Relaxed surfaces of SiO2 (C2/c)

Miller indices refer to the conventional cell with roughly a = 13.8 Å, b = 4.9 Å, c = 8.7 Å, beta = 129.1°. A slab's termination, or an adsorbate's site, needn't be the most stable one. Unless it was free, the lattice is the bulk crystal's, which may come from another functional.

A (311) slab (60 O and 30 Si atoms), relaxed in r2SCAN with the first 38 atoms held:
90
Lattice="9.9637 0 0 -0.2217 10.0296 0 0 0 26.9135" pbc="T T F"
Si 7.769 7.773 10.961
Si 1.406 5.142 11.412
Si 6.375 5.123 11.4
O 2.059 6.578 11.749
Si 2.878 2.457 11.829
O 2.365 3.977 11.982
O 6.398 0.784 12.116
O 7.456 4.143 12.087
O -0.04 5.04 12.118
O 3.644 8.62 12.07
O 1.843 1.429 12.525
O 5.369 5.686 12.527
O 4.31 2.327 12.556
O 7.9 7.879 12.573
O 9.402 2.492 12.661
Si 8.888 4.012 12.814
O 9.486 9.921 12.894
Si 0.397 1.327 13.231
Si 5.391 1.347 13.243
Si 3.776 8.726 13.682
Si 8.745 8.706 13.67
O 4.65 0.132 14.019
Si 5.248 6.041 14.099
O 6.236 2.174 14.34
O 4.735 7.561 14.252
O 8.768 4.367 14.386
O -0.138 7.726 14.357
O 2.329 8.624 14.388
O 0.528 1.433 14.843
O 4.213 5.013 14.796
O 6.68 5.91 14.827
O 7.738 9.269 14.797
O 1.808 6.076 14.931
Si 1.294 7.596 15.084
O 2.114 3.475 15.164
Si 2.767 4.911 15.501
Si 7.761 4.93 15.513
Si 6.367 2.28 15.952
O 2.521 7.156 7.507
O 6.556 4.309 7.875
O 3.316 0.045 8.22
Si 2.427 8.606 8.279
O 4.499 2.612 8.408
O 0.848 8.862 8.441
O 4.017 5.195 8.495
Si 5.297 4.085 8.703
Si 2.779 6.089 8.781
Si 3.947 1.323 9.149
O 1.653 5.382 9.725
O 3.07 7.69 9.658
O 5.105 0.466 9.869
O 9.739 0.583 9.886
O 7.449 1.643 9.907
Si 8.999 2.001 9.879
O 9.743 3.316 9.919
Si 0.177 9.147 9.876
O 9.193 7.907 10.225
O 2.935 1.866 10.31
O 5.479 4.251 10.375
O 6.916 9.018 10.383
Si 6.531 0.46 10.553
O 7.082 6.371 10.649
O 1.374 9.094 10.969
Si 2.496 7.988 11.196
Si 1.676 2.065 15.717
O 2.799 0.959 15.944
O 7.054 3.682 16.264
Si 7.605 9.593 16.361
O 7.22 1.035 16.53
O 8.657 5.802 16.538
O 1.237 8.187 16.604
O 4.944 2.146 16.688
Si 3.996 0.906 17.037
O 4.393 6.737 16.994
Si 5.137 8.052 17.034
O 6.687 8.41 17.007
O 4.397 9.47 17.028
O 9.032 9.587 17.045
O 2.52 4.671 17.188
O 1.103 2.363 17.256
Si 0.226 8.73 17.764
Si 1.394 3.964 18.133
Si 8.839 5.968 18.21
O 0.155 4.858 18.418
O 3.324 1.191 18.472
O 9.637 7.441 18.506
Si 1.746 1.447 18.634
O 0.856 10.008 18.693
O 7.58 5.744 19.038
O 1.652 2.897 19.407

A (10-2) slab (72 O and 36 Si atoms), relaxed in r2SCAN with the first 40 atoms held:
108
Lattice="4.8592 0 0 0 23.128 0 0 0 25.7742" pbc="T T F"
O 1.653 9.828 10.84
O 3.207 21.392 10.84
O 4.082 1.617 10.897
O 0.777 13.181 10.897
O 3.532 7.969 11.098
O 1.327 19.533 11.098
O 2.763 5.427 11.235
O 2.097 16.991 11.235
Si 1.228 4.937 11.312
Si 3.631 16.501 11.312
Si 2.59 9.018 11.878
Si 2.269 20.582 11.878
Si 3.631 1.535 12.443
Si 1.228 13.1 12.443
O 2.097 1.046 12.521
O 2.763 12.61 12.521
O 3.532 10.068 12.657
O 1.327 21.632 12.657
O 0.777 4.855 12.859
O 1.653 8.208 12.916
O 4.082 16.419 12.859
O 3.207 19.772 12.916
O 3.757 2.996 13.117
O 1.103 14.56 13.117
O 4.526 0.454 13.253
Si 3.658 11.528 13.331
O 0.333 12.018 13.253
Si 1.202 23.092 13.331
Si 4.698 4.045 13.896
Si 0.161 15.609 13.896
O 4.526 7.637 14.54
Si 1.202 8.127 14.462
O 0.333 19.201 14.54
Si 3.658 19.691 14.462
O 3.757 5.095 14.676
O 1.103 16.659 14.676
O 0.777 3.235 14.934
O 3.207 11.446 14.877
O 4.082 14.799 14.934
O 1.653 23.01 14.877
O 3.22 1.803 6.183
O 1.64 13.367 6.183
Si 4.356 1.667 7.163
O 0.964 5.966 7.245
Si 0.504 13.231 7.163
O 3.895 17.53 7.245
O 0.585 0.469 7.262
O 4.274 12.033 7.262
Si 1.719 6.87 8.182
Si 3.14 18.434 8.182
O 2.077 10.813 8.385
O 2.782 22.377 8.385
O 4.518 2.58 8.498
O 0.341 14.144 8.498
Si 3.546 11.448 8.588
Si 1.313 23.013 8.588
O 1.26 8.328 8.67
O 3.599 19.892 8.67
O 3.126 6.556 8.907
O 1.734 18.12 8.907
O 4.494 10.293 9.223
O 0.366 21.857 9.223
Si 1.167 9.812 9.287
Si 3.692 21.376 9.287
O 1.467 1.097 9.649
O 3.392 12.661 9.649
Si 0.356 2.236 9.923
Si 4.503 13.8 9.923
Si 3.653 6.51 10.427
Si 1.206 18.074 10.427
O 0.349 6.051 10.497
O 4.51 17.615 10.497
O 1.059 3.512 10.597
O 3.8 15.076 10.597
O 1.37 9.551 15.177
O 3.489 21.115 15.177
Si 3.635 6.553 15.348
O 2.081 7.013 15.278
Si 1.224 18.117 15.348
O 2.778 18.577 15.278
Si 2.074 10.827 15.851
Si 2.785 22.391 15.851
O 3.896 0.402 16.125
O 0.963 11.966 16.125
Si 1.262 3.251 16.487
Si 3.597 14.815 16.487
O 2.795 2.77 16.551
O 2.064 14.334 16.551
O 4.163 6.507 16.868
O 0.696 18.071 16.868
O 1.169 4.735 17.104
O 3.69 16.299 17.104
Si 3.743 1.615 17.186
Si 1.116 13.179 17.186
O 2.771 10.484 17.276
O 2.088 22.048 17.276
O 0.352 2.25 17.389
O 4.507 13.814 17.389
Si 0.711 6.193 17.592
Si 4.148 17.758 17.592
O 3.015 1.03 18.512
O 1.465 7.097 18.529
O 1.844 12.594 18.512
O 3.394 18.661 18.529
Si 2.933 11.396 18.611
Si 1.926 22.96 18.611
O 4.069 11.26 19.591
O 0.79 22.824 19.591

A (31-3) slab (60 O and 30 Si atoms), relaxed in r2SCAN with the first 36 atoms held:
90
Lattice="10.0321 0 0 4.3099 9.0817 0 0 0 26.1194" pbc="T T F"
O 3.612 5.957 10.936
O 5.007 8.183 11.026
Si 1.054 0.676 11.11
Si 3.51 4.348 11.1
Si 10.7 8.901 11.086
O 7.231 3.242 11.475
O 9.919 5.481 11.472
O 2.585 0.837 11.587
O 5.192 0.609 11.84
O 2.089 4.024 11.79
O 4.696 3.795 12.043
O 10.082 1.391 12.154
O 11.704 8.234 12.158
Si 3.771 0.285 12.53
Si 6.227 3.957 12.52
Si 10.923 4.814 12.543
O 6.584 5.531 12.603
O 7.978 7.757 12.693
O 10.114 3.733 13.426
O 11.508 5.959 13.516
Si 10.012 2.124 13.59
Si 7.17 6.676 13.576
Si 11.866 7.533 13.6
O 3.701 1.017 13.965
O 6.389 3.256 13.961
O 13.397 7.695 14.076
O 8.59 1.799 14.28
O 5.972 7.466 14.33
O 1.166 1.571 14.533
O 8.173 6.009 14.648
O 10.861 8.248 14.644
Si 2.696 1.733 15.009
Si 7.392 2.589 15.033
Si 4.55 7.142 15.02
O 3.054 3.307 15.093
O 4.448 5.533 15.183
O 9.9 5.715 6.135
O 4.121 2.751 7.146
Si 9.493 4.926 7.362
O 10.041 3.32 7.556
O 7.788 5.123 7.792
O 8.86 0.984 7.912
O 10.808 8.647 7.886
O 8.043 7.739 8.117
Si 9.282 8.662 8.517
Si 9.799 2.165 8.615
Si 4.489 2.627 8.61
Si 7.206 6.364 8.626
Si 12.247 8.956 8.557
O 10.141 5.537 8.834
O 5.588 6.598 8.967
O 4.548 0.973 9.126
O 6.084 2.987 9.09
O 13.123 7.762 9.177
O 0.827 1.38 9.621
O 8.79 2.876 9.675
O 3.629 3.493 9.748
Si 7.28 2.615 10.013
Si 4.378 7.083 9.987
O 7.294 0.776 10.071
Si 9.452 6.111 10.113
O 7.852 6.204 10.136
O 9.924 7.814 10.085
O 6.489 1.632 16.049
O 8.169 3.676 16.034
O 10.241 5.286 15.984
Si 8.641 5.379 16.007
Si 3.683 4.408 16.132
Si 10.813 8.875 16.107
O 4.431 7.997 16.371
O 9.302 8.614 16.445
O 2.923 1.029 16.498
O 4.969 3.728 16.943
O 9.234 1.435 16.993
O 12.009 8.503 17.029
O 2.473 4.892 17.152
O 7.951 5.953 17.286
Si 3.984 0.243 17.504
Si 10.887 5.126 17.494
Si 13.604 8.863 17.51
Si 5.846 2.534 17.563
Si 8.81 2.828 17.602
O 10.049 3.751 18.002
O 4.923 1.424 18.208
O 7.285 2.843 18.233
O 10.304 6.367 18.327
O 8.052 8.17 18.564
Si 8.6 6.564 18.758
O 13.971 8.739 18.973
O 8.193 5.775 19.985

A (40-1) slab (48 O and 24 Si atoms), relaxed in r2SCAN with the first 30 atoms held:
72
Lattice="4.8592 0 0 2.4296 14.1302 0 0 0 28.0017" pbc="T T F"
O 2.763 4.782 11.23
Si 2.59 12.216 11.523
O 5.192 5.519 11.816
O 6.186 8.963 12.119
Si 3.658 5.601 12.305
O 6.512 13.26 12.324
Si 3.631 0.677 12.393
O 3.207 7.148 12.373
O 3.532 11.445 12.579
O 2.097 0.759 12.882
Si 2.269 8.193 13.175
O 4.526 1.496 13.468
O 3.532 4.94 13.771
Si 1.202 1.578 13.957
O 1.653 3.125 14.025
O 3.207 9.237 13.976
Si 3.658 10.784 14.045
O 1.327 7.422 14.231
O 5.192 10.866 14.534
Si 2.59 4.169 14.827
O 2.763 11.603 15.12
O 1.327 0.917 15.423
O 1.653 5.214 15.628
Si 6.087 11.685 15.609
Si 1.202 6.761 15.697
O 5.636 13.232 15.677
O 3.532 3.399 15.883
O 4.526 6.843 16.186
Si 2.269 0.146 16.479
O 2.097 7.58 16.772
O 1.765 3.489 6.938
Si 3.056 3.759 7.676
O 3.832 5.165 7.688
O 4.524 7.771 7.99
Si 4.584 6.234 8.627
O 5.49 13.572 8.634
O 3.736 2.758 8.715
O 0.873 1.067 9.142
O 1.071 5.56 9.264
Si 4.177 13.879 9.321
Si 3.738 8.323 9.367
O 2.232 8.884 9.503
Si 4.705 2.108 9.822
O 3.724 6.776 9.922
O 4.629 9.437 10.116
O 0.748 3.25 10.527
O 3.547 12.979 10.476
Si 6.15 9.607 10.621
Si 1.233 4.78 10.707
O 6.525 11.163 10.736
O 3.775 1.378 10.938
O 5.943 10.984 17.064
O 3.193 1.199 17.266
Si 3.626 7.581 17.295
Si 3.568 2.755 17.38
O 4.111 9.112 17.475
O 3.742 13.513 17.525
O 5.089 2.925 17.886
O 1.135 5.586 18.079
Si 5.013 10.254 18.18
O 2.627 3.478 18.499
Si 1.121 4.038 18.634
O 3.788 6.802 18.737
Si 3.112 12.613 18.681
O 3.986 11.295 18.859
O 5.982 9.604 19.286
Si 5.135 6.128 19.375
O 6.658 12.92 19.368
O 5.195 4.591 20.012
O 5.886 7.197 20.313
Si 1.804 8.602 20.325
O 3.094 8.873 21.064

A (110) slab (60 O and 30 Si atoms), relaxed in r2SCAN+rVV10 with the first 36 atoms held:
90
Lattice="7.2301 0 0 -2.1786 6.9152 0 0 0 34.9258" pbc="T T F"
Si 1.156 1.786 13.27
O 2.983 6.493 13.306
Si 5.384 1.161 13.52
O -0.296 1.432 13.874
O 0.017 4.941 13.995
O 4.006 4.268 14.266
O 1.981 2.597 14.392
O 4.455 1.679 14.732
Si 3.449 2.928 14.973
Si -0.07 5.166 15.589
O -1.076 6.416 15.83
O 1.398 5.498 16.17
O -0.627 3.827 16.295
O 3.361 3.154 16.567
O 3.674 6.663 16.687
Si 0.173 0.019 17.041
O 0.396 1.602 17.256
Si 2.223 6.309 17.291
Si -0.427 2.942 17.635
O 3.578 0.734 17.67
Si 3.801 2.317 17.885
O 5.351 2.589 18.239
O -1.566 6.098 18.359
O 2.423 5.424 18.631
O 0.398 3.753 18.756
O 2.871 2.835 19.096
Si 1.866 4.085 19.337
Si -1.653 6.323 19.953
O 6.75 0.657 20.194
O -0.185 6.654 20.534
O 5.02 4.984 20.659
O 1.778 4.31 20.931
O 4.27 0.904 21.051
Si 5.82 1.175 21.405
O 6.043 2.758 21.62
Si 2.819 0.55 21.655
O 1.705 4.165 7.116
O 2.314 1.613 7.881
O 4.153 3.468 7.938
Si 2.612 3.155 7.978
O 6.556 1.356 8.224
O -0.694 4.621 8.151
Si 0.851 4.843 8.313
O 1.279 6.325 8.673
Si 5.149 4.299 8.91
Si 2.622 0.692 9.194
O 4.373 5.654 9.212
Si 6.89 0.353 9.343
O 1.668 3.834 9.491
O 1.249 0.287 9.879
O 3.546 1.595 10.158
O 5.478 3.394 10.201
O 6.055 0.729 10.721
Si 5.018 1.95 10.765
Si 1.556 4.005 11.212
O 0.516 5.221 11.43
O 3.008 4.371 11.762
O 1.01 2.663 11.895
O 5.273 5.502 12.335
O 4.831 2.134 12.355
Si -0.41 5.773 12.664
O 1.985 0.441 12.889
Si 3.823 5.16 12.929
O 1.989 1.895 22.037
Si 5.203 4.091 21.997
Si 2.206 3.479 22.262
O 6.373 0.202 22.57
O 3.753 3.749 22.591
O 0.786 6.589 23.031
O -1.212 4.881 23.164
O 1.279 4.031 23.495
Si 0.24 5.247 23.714
Si 6.186 0.386 24.161
O 5.15 1.608 24.205
O 3.548 5.857 24.724
O 0.428 0.741 24.768
O 2.725 2.049 25.047
O 0.128 5.417 25.434
Si 4.314 1.983 25.582
Si 1.352 1.644 25.732
O 4.653 3.597 25.713
Si 3.877 4.952 26.015
O 0.516 2.927 26.253
Si 0.944 4.408 26.613
O 4.648 0.98 26.701
O 2.49 4.63 26.774
Si -0.817 6.096 26.948
O 1.661 0.724 27.045
O 4.873 5.783 26.988
O 0.091 5.086 27.81
